Relaxed crystal structures

RbBiTi2O6 (P4/mmm), relaxed in r2SCAN+rVV10:
{"group": "P4/mmm", "cell": {"a": 3.779, "c": 10.679}, "sites": [["Bi", "1a", 0, 0, 0], ["Rb", "1b", 0, 0, 0.5], ["Ti", "2h", 0.5, 0.5, 0.2048], ["O", "4i", 0, 0.5, 0.1423], ["O", "2h", 0.5, 0.5, 0.361]]}

CsBiTi2O6 (P4/mmm), relaxed in r2SCAN+rVV10:
{"group": "P4/mmm", "cell": {"a": 3.802, "c": 10.891}, "sites": [["Bi", "1a", 0, 0, 0], ["Cs", "1b", 0, 0, 0.5], ["Ti", "2h", 0.5, 0.5, 0.1993], ["O", "4i", 0, 0.5, 0.139], ["O", "2h", 0.5, 0.5, 0.3523]]}

RbBi3O4Cl2 (P4/mmm), relaxed in r2SCAN+rVV10:
{"group": "P4/mmm", "cell": {"a": 3.905, "c": 12.877}, "sites": [["Bi", "1a", 0, 0, 0], ["Bi", "2h", 0.5, 0.5, 0.1996], ["O", "4i", 0, 0.5, 0.1155], ["Cl", "2g", 0, 0, 0.3513], ["Rb", "1d", 0.5, 0.5, 0.5]]}

SrBiO2Cl (P4/mmm), relaxed in r2SCAN+rVV10:
{"group": "P4/mmm", "cell": {"a": 3.949, "c": 12.538}, "sites": [["Cl", "1c", 0.5, 0.5, 0], ["Sr", "2g", 0, 0, 0.1563], ["O", "4i", 0, 0.5, 0.2605], ["Bi", "2h", 0.5, 0.5, 0.3454], ["Cl", "1b", 0, 0, 0.5]]}

BiTe2O5Cl (P4/mmm), relaxed in r2SCAN+rVV10:
{"group": "P4/mmm", "cell": {"a": 3.928, "c": 8.434}, "sites": [["Bi", "1a", 0, 0, 0], ["Te", "2h", 0.5, 0.5, 0.2606], ["O", "4i", 0, 0.5, 0.1875], ["O", "1c", 0.5, 0.5, 0], ["Cl", "1b", 0, 0, 0.5]]}

CsBiTi2O6 (P4/mmm), relaxed in PBE:
{"group": "P4/mmm", "cell": {"a": 3.846, "c": 11.133}, "sites": [["Bi", "1a", 0, 0, 0], ["Cs", "1b", 0, 0, 0.5], ["Ti", "2h", 0.5, 0.5, 0.1968], ["O", "4i", 0, 0.5, 0.1378], ["O", "2h", 0.5, 0.5, 0.3476]]}

CsBiSn2O6 (P4/mmm), relaxed in PBE:
{"group": "P4/mmm", "cell": {"a": 3.907, "c": 12.039}, "sites": [["Bi", "1a", 0, 0, 0], ["Cs", "1b", 0, 0, 0.5], ["Sn", "2h", 0.5, 0.5, 0.2031], ["O", "4i", 0, 0.5, 0.1271], ["O", "2h", 0.5, 0.5, 0.3594]]}

CsBiZr2O6 (P4/mmm), relaxed in PBE:
{"group": "P4/mmm", "cell": {"a": 4.003, "c": 11.683}, "sites": [["Bi", "1a", 0, 0, 0], ["Cs", "1b", 0, 0, 0.5], ["Zr", "2h", 0.5, 0.5, 0.1946], ["O", "4i", 0, 0.5, 0.128], ["O", "2h", 0.5, 0.5, 0.3511]]}

TlBiTi2O6 (P4/mmm), relaxed in r2SCAN+rVV10:
{"group": "P4/mmm", "cell": {"a": 3.769, "c": 10.627}, "sites": [["Bi", "1a", 0, 0, 0], ["Tl", "1b", 0, 0, 0.5], ["Ti", "2h", 0.5, 0.5, 0.2065], ["O", "4i", 0, 0.5, 0.1432], ["O", "2h", 0.5, 0.5, 0.3639]]}

Bi2ZrO4Cl2 (P4/mmm), relaxed in r2SCAN+rVV10:
{"group": "P4/mmm", "cell": {"a": 3.726, "c": 11.647}, "sites": [["Zr", "1a", 0, 0, 0], ["Bi", "2h", 0.5, 0.5, 0.2197], ["O", "4i", 0, 0.5, 0.1069], ["Cl", "2g", 0, 0, 0.3449]]}
